Relaxed structures: P6/mmm SrAg5(10-10) on P-3m1 Pr2O2S(0001)

5 cells of SrAg5(10-10) on 9 of Pr2O2S(0001), with [1-21-6] along [5-4-10]; the film is strained by −1.3% and −2.6% in the plane and +2.4% along its normal. The learned potential PET-MAD placed the film on the substrate, for up to three pairs of terminations. DFT then relaxed up to 6 Å on each side of the interface, with the rest of the substrate held and the rest of the film rigid, and the same atoms of each slab alone.

The interface (75 Ag, 54 O, 54 Pr, 27 S and 15 Sr atoms), relaxed in r2SCAN+rVV10:
225
Lattice="-1.9985 10.3843 0 -11.9907 0 0 0 0 48" pbc="T T F"
O -11.996 2.304 6.684
O -7.999 2.304 6.684
O -4.002 2.304 6.684
O -9.997 5.766 6.684
O -6 5.766 6.684
O -2.003 5.766 6.684
O -11.996 9.227 6.684
O -7.999 9.227 6.684
O -4.002 9.227 6.684
Pr -9.998 1.151 7.27
Pr -6.001 1.151 7.27
Pr -2.004 1.151 7.27
Pr -11.996 4.613 7.27
Pr -7.999 4.613 7.27
Pr -4.003 4.613 7.27
Pr -9.998 8.074 7.27
Pr -6.001 8.074 7.27
Pr -2.004 8.074 7.27
S -7.998 0.001 9.252
S -4.002 0.001 9.252
S -0.005 0.001 9.252
S -9.997 3.462 9.252
S -6 3.462 9.252
S -2.003 3.462 9.252
S -11.995 6.924 9.252
S -7.998 6.924 9.252
S -4.002 6.924 9.252
Pr -11.997 2.305 11.221
Pr -8 2.305 11.221
Pr -4.003 2.305 11.221
Pr -9.998 5.766 11.221
Pr -6.002 5.766 11.221
Pr -2.005 5.766 11.221
Pr -11.997 9.228 11.221
Pr -8 9.228 11.221
Pr -4.003 9.228 11.221
O -9.992 1.154 11.872
O -5.995 1.154 11.872
O -1.998 1.154 11.872
O -11.991 4.615 11.872
O -7.994 4.615 11.872
O -3.997 4.615 11.872
O -9.992 8.077 11.872
O -5.995 8.077 11.872
O -1.999 8.077 11.872
O -11.991 2.308 13.646
O -7.994 2.308 13.646
O -3.997 2.308 13.646
O -9.992 5.769 13.646
O -5.995 5.769 13.646
O -1.999 5.769 13.646
O -11.991 9.23 13.646
O -7.994 9.23 13.646
O -3.997 9.23 13.646
Pr -9.992 1.154 14.269
Pr -5.995 1.154 14.269
Pr -1.998 1.154 14.269
Pr -11.991 4.615 14.269
Pr -7.994 4.615 14.269
Pr -3.997 4.615 14.269
Pr -9.992 8.077 14.269
Pr -5.995 8.077 14.269
Pr -1.999 8.077 14.269
S -7.994 0 16.192
S -3.997 0 16.192
S 0 0 16.192
S -9.992 3.461 16.192
S -5.995 3.461 16.192
S -1.998 3.461 16.192
S -11.991 6.923 16.192
S -7.994 6.923 16.192
S -3.997 6.923 16.192
Pr -11.991 2.308 18.114
Pr -7.994 2.308 18.114
Pr -3.997 2.308 18.114
Pr -9.992 5.769 18.114
Pr -5.995 5.769 18.114
Pr -1.999 5.769 18.114
Pr -11.991 9.23 18.114
Pr -7.994 9.23 18.114
Pr -3.997 9.23 18.114
O -9.992 1.154 18.737
O -5.995 1.154 18.737
O -1.998 1.154 18.737
O -11.991 4.615 18.737
O -7.994 4.615 18.737
O -3.997 4.615 18.737
O -9.992 8.077 18.737
O -5.995 8.077 18.737
O -1.999 8.077 18.737
O -11.991 2.308 20.511
O -7.994 2.308 20.511
O -3.997 2.308 20.511
O -9.992 5.769 20.511
O -5.995 5.769 20.511
O -1.999 5.769 20.511
O -11.991 9.23 20.511
O -7.994 9.23 20.511
O -3.997 9.23 20.511
Pr -1.994 1.149 21.137
Pr -9.997 1.163 21.146
Pr -5.995 1.156 21.129
Pr -11.987 4.61 21.14
Pr -7.997 4.609 21.141
Pr -3.996 4.618 21.138
Pr -9.995 8.075 21.13
Pr -5.993 8.07 21.131
Pr -1.999 8.086 21.142
S -1.992 3.452 23.016
S -7.948 6.86 23.028
S -12.013 6.955 23.022
S -5.969 10.342 22.988
S -8.027 0.086 23.051
S -9.96 3.436 23.102
S -6.019 3.516 23.126
S -13.985 10.38 23.133
S -4.02 6.937 23.151
Pr -8.056 9.179 24.745
Pr -4.023 2.239 24.826
Pr -10.052 5.771 24.904
Pr -1.981 5.765 24.923
Pr -11.927 9.287 25.03
Pr -12.033 2.29 25.081
Pr -7.866 2.357 25.161
Pr -5.904 5.819 25.211
Pr -3.974 9.216 25.177
O -9.991 8.04 25.409
O -2.121 1.155 25.537
O -12.041 4.593 25.464
O -5.844 0.958 25.606
O -3.796 4.44 25.705
O -1.845 8.032 25.729
O -6.135 8.303 25.726
O -9.909 1.285 25.754
O -8.021 4.858 25.764
Ag -11.748 4.741 27.925
Sr -6.75 9.964 27.906
Ag -1.265 0.565 27.979
Ag -10.233 8.887 27.974
Ag -6.576 2.673 28.091
Sr -3.306 3.936 28.075
Ag -4.926 6.823 28.079
Sr -9.951 1.451 28.201
Sr -8.289 5.501 28.151
Sr -1.653 7.923 28.166
Ag -0.609 2.698 29.573
Ag -10.946 6.773 29.604
Ag -7.297 0.517 29.685
Ag -4.232 8.972 29.669
Ag -5.758 4.754 29.804
Ag -2.68 1.165 30.5
Ag -10.469 4.181 30.496
Ag -1.082 5.28 30.485
Ag -8.841 8.308 30.464
Ag -11.439 9.374 30.546
Ag -0.098 0.1 30.581
Ag -5.249 2.143 30.551
Ag -7.853 3.118 30.599
Ag -3.672 6.375 30.613
Ag -6.268 7.349 30.562
Ag -3.173 3.732 31.409
Ag -8.358 5.752 31.422
Ag -6.771 9.936 31.352
Ag -9.957 1.603 31.459
Ag -1.546 7.864 31.452
Sr -7.359 0.586 33.059
Ag -3.962 1.624 33.059
Sr -0.564 2.663 33.059
Ag -9.159 3.701 33.059
Sr -5.76 4.739 33.059
Ag -2.364 5.777 33.059
Sr -10.956 6.816 33.059
Ag -7.56 7.854 33.059
Sr -4.161 8.893 33.059
Ag -12.756 9.931 33.059
Ag -9.958 1.623 34.74
Ag -3.163 3.7 34.74
Ag -8.359 5.777 34.74
Ag -1.564 7.854 34.74
Ag -6.76 9.931 34.74
Ag -0.064 0.067 35.585
Ag -2.663 1.105 35.584
Ag -5.26 2.144 35.585
Ag -7.859 3.182 35.584
Ag -10.456 4.221 35.585
Ag -1.064 5.258 35.584
Ag -3.661 6.298 35.585
Ag -6.26 7.335 35.584
Ag -8.857 8.374 35.585
Ag -11.456 9.412 35.584
Ag -7.36 0.585 36.428
Ag -0.565 2.661 36.428
Ag -5.761 4.738 36.428
Ag -10.957 6.815 36.428
Ag -4.162 8.892 36.428
Ag -1.365 0.586 38.075
Sr -9.954 1.624 38.1
Ag -6.561 2.663 38.075
Sr -3.159 3.701 38.1
Ag -11.757 4.74 38.075
Sr -8.355 5.778 38.1
Ag -4.963 6.817 38.075
Sr -1.56 7.855 38.1
Ag -10.159 8.894 38.075
Sr -6.756 9.932 38.1
Ag -7.358 0.585 39.835
Ag -0.564 2.662 39.835
Ag -5.759 4.739 39.835
Ag -10.955 6.816 39.835
Ag -4.161 8.893 39.835
Ag -0.031 0.054 40.498
Ag -2.686 1.118 40.508
Ag -5.227 2.131 40.498
Ag -7.882 3.195 40.508
Ag -10.423 4.208 40.498
Ag -1.087 5.271 40.508
Ag -3.628 6.285 40.498
Ag -6.283 7.348 40.508
Ag -8.824 8.362 40.498
Ag -11.479 9.425 40.508
Ag -9.958 1.625 41.305
Ag -3.163 3.702 41.305
Ag -8.359 5.779 41.305
Ag -1.565 7.856 41.305
Ag -6.761 9.933 41.305

The strained slab of P6/mmm SrAg5(10-10) alone (75 Ag and 15 Sr atoms), relaxed in r2SCAN+rVV10:
90
Lattice="-1.9985 10.3843 0 -11.9907 0 0 0 0 26.88" pbc="T T F"
Ag -1.36 0.597 6.825
Ag -6.556 2.674 6.825
Ag -11.752 4.751 6.825
Ag -4.957 6.827 6.825
Ag -10.153 8.904 6.825
Sr -9.946 1.635 6.866
Sr -3.151 3.712 6.866
Sr -8.347 5.789 6.866
Sr -1.553 7.866 6.866
Sr -6.748 9.943 6.866
Ag -7.351 0.593 8.486
Ag -0.557 2.67 8.486
Ag -5.753 4.747 8.486
Ag -10.949 6.823 8.486
Ag -4.154 8.9 8.486
Ag -0.052 0.072 9.302
Ag -2.66 1.114 9.3
Ag -5.248 2.149 9.302
Ag -7.856 3.191 9.3
Ag -10.444 4.226 9.302
Ag -1.061 5.268 9.3
Ag -3.649 6.303 9.302
Ag -6.257 7.345 9.3
Ag -8.845 8.38 9.302
Ag -11.453 9.422 9.3
Ag -9.95 1.631 10.156
Ag -3.156 3.708 10.156
Ag -8.352 5.785 10.156
Ag -1.557 7.862 10.156
Ag -6.753 9.938 10.156
Sr -7.351 0.594 11.809
Ag -3.954 1.632 11.809
Sr -0.556 2.671 11.809
Ag -9.15 3.709 11.809
Sr -5.752 4.748 11.809
Ag -2.356 5.786 11.809
Sr -10.948 6.824 11.809
Ag -7.552 7.862 11.809
Sr -4.153 8.901 11.809
Ag -12.748 9.939 11.809
Ag -9.95 1.631 13.49
Ag -3.155 3.708 13.49
Ag -8.351 5.785 13.49
Ag -1.556 7.862 13.49
Ag -6.752 9.939 13.49
Ag -0.056 0.075 14.335
Ag -2.655 1.113 14.334
Ag -5.252 2.152 14.335
Ag -7.851 3.19 14.334
Ag -10.448 4.229 14.335
Ag -1.056 5.267 14.334
Ag -3.653 6.306 14.335
Ag -6.252 7.344 14.334
Ag -8.849 8.383 14.335
Ag -11.448 9.42 14.334
Ag -7.352 0.593 15.178
Ag -0.557 2.67 15.178
Ag -5.753 4.746 15.178
Ag -10.949 6.823 15.178
Ag -4.154 8.9 15.178
Ag -1.357 0.595 16.825
Ag -6.553 2.671 16.825
Ag -11.749 4.748 16.825
Ag -4.955 6.825 16.825
Ag -10.151 8.902 16.825
Sr -9.946 1.633 16.85
Sr -3.151 3.709 16.85
Sr -8.347 5.786 16.85
Sr -1.552 7.863 16.85
Sr -6.748 9.94 16.85
Ag -7.35 0.593 18.585
Ag -0.556 2.67 18.585
Ag -5.751 4.747 18.585
Ag -10.947 6.824 18.585
Ag -4.153 8.901 18.585
Ag -0.023 0.062 19.248
Ag -5.219 2.139 19.248
Ag -10.415 4.216 19.248
Ag -3.62 6.293 19.248
Ag -8.816 8.37 19.248
Ag -2.678 1.126 19.258
Ag -7.874 3.203 19.258
Ag -1.079 5.28 19.258
Ag -6.275 7.356 19.258
Ag -11.471 9.433 19.258
Ag -9.95 1.633 20.055
Ag -3.155 3.71 20.055
Ag -8.351 5.787 20.055
Ag -1.557 7.864 20.055
Ag -6.753 9.941 20.055

The interface (75 Ag, 54 O, 54 Pr, 27 S and 15 Sr atoms), relaxed in r2SCAN+rVV10:
225
Lattice="-1.9985 10.3843 0 -11.9907 0 0 0 0 48" pbc="T T F"
O -11.996 2.304 6.823
O -7.999 2.304 6.823
O -4.002 2.304 6.823
O -9.997 5.766 6.823
O -6 5.766 6.823
O -2.003 5.766 6.823
O -11.996 9.227 6.823
O -7.999 9.227 6.823
O -4.002 9.227 6.823
Pr -9.998 1.151 7.409
Pr -6.001 1.151 7.409
Pr -2.004 1.151 7.409
Pr -11.996 4.613 7.409
Pr -7.999 4.613 7.409
Pr -4.003 4.613 7.409
Pr -9.998 8.074 7.409
Pr -6.001 8.074 7.409
Pr -2.004 8.074 7.409
S -7.998 0.001 9.391
S -4.002 0.001 9.391
S -0.005 0.001 9.391
S -9.997 3.462 9.391
S -6 3.462 9.391
S -2.003 3.462 9.391
S -11.995 6.924 9.391
S -7.998 6.924 9.391
S -4.002 6.924 9.391
Pr -11.997 2.305 11.36
Pr -8 2.305 11.36
Pr -4.003 2.305 11.36
Pr -9.998 5.766 11.36
Pr -6.002 5.766 11.36
Pr -2.005 5.766 11.36
Pr -11.997 9.228 11.36
Pr -8 9.228 11.36
Pr -4.003 9.228 11.36
O -9.992 1.154 12.011
O -5.995 1.154 12.011
O -1.998 1.154 12.011
O -11.991 4.615 12.011
O -7.994 4.615 12.011
O -3.997 4.615 12.011
O -9.992 8.077 12.011
O -5.995 8.077 12.011
O -1.999 8.077 12.011
O -11.991 2.308 13.785
O -7.994 2.308 13.785
O -3.997 2.308 13.785
O -9.992 5.769 13.785
O -5.995 5.769 13.785
O -1.999 5.769 13.785
O -11.991 9.23 13.785
O -7.994 9.23 13.785
O -3.997 9.23 13.785
Pr -9.992 1.154 14.408
Pr -5.995 1.154 14.408
Pr -1.998 1.154 14.408
Pr -11.991 4.615 14.408
Pr -7.994 4.615 14.408
Pr -3.997 4.615 14.408
Pr -9.992 8.077 14.408
Pr -5.995 8.077 14.408
Pr -1.999 8.077 14.408
S -7.994 0 16.33
S -3.997 0 16.33
S 0 0 16.33
S -9.992 3.461 16.33
S -5.995 3.461 16.33
S -1.998 3.461 16.33
S -11.991 6.923 16.33
S -7.994 6.923 16.33
S -3.997 6.923 16.33
Pr -11.991 2.308 18.253
Pr -7.994 2.308 18.253
Pr -3.997 2.308 18.253
Pr -9.992 5.769 18.253
Pr -5.995 5.769 18.253
Pr -1.999 5.769 18.253
Pr -11.991 9.23 18.253
Pr -7.994 9.23 18.253
Pr -3.997 9.23 18.253
O -9.992 1.154 18.876
O -5.995 1.154 18.876
O -1.998 1.154 18.876
O -11.991 4.615 18.876
O -7.994 4.615 18.876
O -3.997 4.615 18.876
O -9.992 8.077 18.876
O -5.995 8.077 18.876
O -1.999 8.077 18.876
O -11.991 2.308 20.649
O -7.994 2.308 20.649
O -3.997 2.308 20.649
O -9.992 5.769 20.649
O -5.995 5.769 20.649
O -1.999 5.769 20.649
O -11.991 9.23 20.649
O -7.994 9.23 20.649
O -3.997 9.23 20.649
Pr -9.99 1.152 21.276
Pr -5.999 1.155 21.278
Pr -1.997 1.154 21.274
Pr -11.992 4.619 21.278
Pr -7.992 4.615 21.273
Pr -3.997 4.612 21.275
Pr -9.996 8.08 21.28
Pr -5.995 8.077 21.271
Pr -1.995 8.074 21.276
S -8.004 0.017 23.208
S -3.993 0.008 23.196
S -9.989 3.461 23.196
S -5.993 3.462 23.2
S -2.002 3.459 23.203
S -12.005 6.933 23.204
S -7.992 6.931 23.185
S -3.986 6.905 23.197
S -13.98 10.37 23.207
Pr -11.986 2.278 25.117
Pr -3.973 2.328 25.142
Pr -9.976 5.781 25.106
Pr -6.026 5.757 25.112
Pr -4.022 9.172 25.107
Pr -7.965 9.255 25.117
Pr -8.03 2.34 25.151
Pr -2.003 5.766 25.167
Pr -12.012 9.26 25.182
O -11.983 4.601 25.625
O -9.983 8.097 25.597
O -1.991 1.116 25.686
O -9.996 1.169 25.728
O -5.982 1.194 25.656
O -8.009 4.643 25.691
O -3.986 4.626 25.708
O -6.013 8.069 25.664
O -1.989 8.053 25.727
Ag -1.176 0.321 27.775
Ag -6.118 2.06 27.816
Ag -11.422 4.312 27.814
Ag -9.807 8.384 27.836
Ag -4.57 6.361 27.913
Ag -2.439 8.053 28.194
Ag -10.914 1.683 28.482
Ag -4.121 3.751 28.485
Ag -6.716 4.697 28.462
Ag -8.287 0.597 28.594
Ag -5.065 8.946 28.584
Ag -1.47 2.818 28.719
Ag -9.337 5.807 28.669
Ag -11.886 6.868 28.658
Ag -7.752 9.898 28.711
Ag -3.644 1.179 29.312
Ag -8.802 3.196 29.312
Ag -2.127 5.445 29.278
Ag -7.139 7.304 29.287
Ag -12.42 9.486 29.325
Sr -1.026 0.113 30.983
Ag -9.639 1.17 31.035
Sr -6.211 2.237 31.013
Ag -2.875 3.293 31.034
Sr -11.429 4.287 31.003
Ag -7.976 5.288 31.038
Ag -13.277 7.436 31.016
Sr -9.806 8.434 31.016
Ag -6.371 9.449 31.05
Sr -4.628 6.366 31.068
Ag -3.627 1.173 32.69
Ag -8.823 3.25 32.69
Ag -2.028 5.327 32.69
Ag -7.224 7.404 32.69
Ag -12.42 9.48 32.69
Ag -8.323 0.655 33.534
Ag -10.92 1.694 33.534
Ag -1.528 2.731 33.534
Ag -4.126 3.771 33.534
Ag -6.724 4.808 33.534
Ag -9.322 5.848 33.534
Ag -11.92 6.885 33.534
Ag -2.527 7.924 33.534
Ag -5.126 8.962 33.534
Ag -7.723 10.001 33.534
Ag -1.029 0.134 34.378
Ag -6.225 2.211 34.378
Ag -11.421 4.288 34.378
Ag -4.626 6.365 34.378
Ag -9.822 8.442 34.378
Ag -7.025 0.135 36.059
Sr -3.626 1.174 36.06
Ag -12.221 2.212 36.059
Sr -8.822 3.251 36.06
Ag -5.426 4.289 36.059
Sr -2.027 5.328 36.06
Ag -10.622 6.366 36.059
Sr -7.223 7.405 36.06
Ag -3.827 8.443 36.059
Sr -12.419 9.481 36.06
Ag -1.031 0.135 37.712
Ag -6.227 2.212 37.712
Ag -11.423 4.289 37.712
Ag -4.628 6.366 37.712
Ag -9.825 8.442 37.712
Ag -8.318 0.652 38.566
Ag -10.927 1.695 38.569
Ag -1.524 2.729 38.566
Ag -4.132 3.772 38.569
Ag -6.72 4.806 38.566
Ag -9.328 5.849 38.569
Ag -11.916 6.883 38.566
Ag -2.533 7.926 38.569
Ag -5.121 8.96 38.566
Ag -7.729 10.002 38.569
Ag -3.628 1.171 39.384
Ag -8.824 3.248 39.384
Ag -2.03 5.325 39.384
Ag -7.225 7.402 39.384
Ag -12.421 9.479 39.384
Sr -1.026 0.139 41.006
Ag -9.627 1.177 41.046
Sr -6.222 2.216 41.006
Ag -2.833 3.254 41.046
Sr -11.418 4.293 41.006
Ag -8.028 5.33 41.046
Sr -4.623 6.369 41.006
Ag -13.224 7.407 41.046
Sr -9.819 8.446 41.006
Ag -6.43 9.484 41.046

The strained slab of P6/mmm SrAg5(10-10) alone (75 Ag and 15 Sr atoms), relaxed in r2SCAN+rVV10:
90
Lattice="-1.9985 10.3843 0 -11.9907 0 0 0 0 26.88" pbc="T T F"
Ag -1.027 0.151 6.832
Ag -6.223 2.228 6.832
Ag -11.419 4.305 6.832
Ag -4.625 6.382 6.832
Ag -9.82 8.459 6.832
Ag -8.29 0.657 7.62
Ag -10.946 1.721 7.617
Ag -1.495 2.734 7.62
Ag -4.151 3.798 7.617
Ag -6.691 4.811 7.62
Ag -9.347 5.875 7.617
Ag -11.887 6.888 7.62
Ag -2.552 7.951 7.617
Ag -5.092 8.965 7.62
Ag -7.748 10.028 7.617
Ag -3.624 1.189 8.31
Ag -8.82 3.266 8.31
Ag -2.025 5.343 8.31
Ag -7.221 7.42 8.31
Ag -12.417 9.496 8.31
Sr -1.023 0.151 10.027
Ag -9.62 1.188 10.05
Sr -6.219 2.228 10.027
Ag -2.825 3.265 10.05
Sr -11.415 4.304 10.027
Ag -8.021 5.342 10.05
Sr -4.62 6.381 10.027
Ag -13.217 7.418 10.05
Sr -9.816 8.458 10.027
Ag -6.422 9.495 10.05
Ag -3.625 1.186 11.692
Ag -8.821 3.263 11.692
Ag -2.026 5.34 11.692
Ag -7.222 7.417 11.692
Ag -12.418 9.493 11.692
Ag -8.321 0.668 12.536
Ag -10.918 1.707 12.536
Ag -1.526 2.745 12.536
Ag -4.123 3.784 12.536
Ag -6.722 4.821 12.536
Ag -9.319 5.861 12.536
Ag -11.918 6.898 12.536
Ag -2.525 7.937 12.536
Ag -5.123 8.975 12.536
Ag -7.721 10.014 12.536
Ag -1.027 0.147 13.38
Ag -6.223 2.224 13.38
Ag -11.419 4.301 13.38
Ag -4.624 6.378 13.38
Ag -9.82 8.455 13.38
Ag -7.022 0.148 15.061
Sr -3.624 1.187 15.062
Ag -12.218 2.225 15.061
Sr -8.82 3.264 15.062
Ag -5.424 4.302 15.061
Sr -2.025 5.341 15.062
Ag -10.62 6.379 15.061
Sr -7.221 7.418 15.062
Ag -3.825 8.456 15.061
Sr -12.417 9.495 15.062
Ag -1.029 0.148 16.714
Ag -6.225 2.225 16.714
Ag -11.421 4.302 16.714
Ag -4.626 6.379 16.714
Ag -9.822 8.456 16.714
Ag -8.316 0.666 17.568
Ag -10.925 1.708 17.572
Ag -1.521 2.743 17.568
Ag -4.13 3.785 17.572
Ag -6.717 4.819 17.568
Ag -9.326 5.862 17.572
Ag -11.913 6.896 17.568
Ag -2.531 7.939 17.572
Ag -5.119 8.973 17.568
Ag -7.727 10.015 17.572
Ag -3.626 1.184 18.387
Ag -8.822 3.261 18.387
Ag -2.027 5.338 18.387
Ag -7.223 7.415 18.387
Ag -12.419 9.492 18.387
Sr -1.024 0.152 20.008
Ag -9.625 1.19 20.048
Sr -6.22 2.229 20.008
Ag -2.83 3.267 20.048
Sr -11.416 4.306 20.008
Ag -8.026 5.343 20.048
Sr -4.621 6.383 20.008
Ag -13.222 7.42 20.048
Sr -9.817 8.459 20.008
Ag -6.427 9.497 20.048
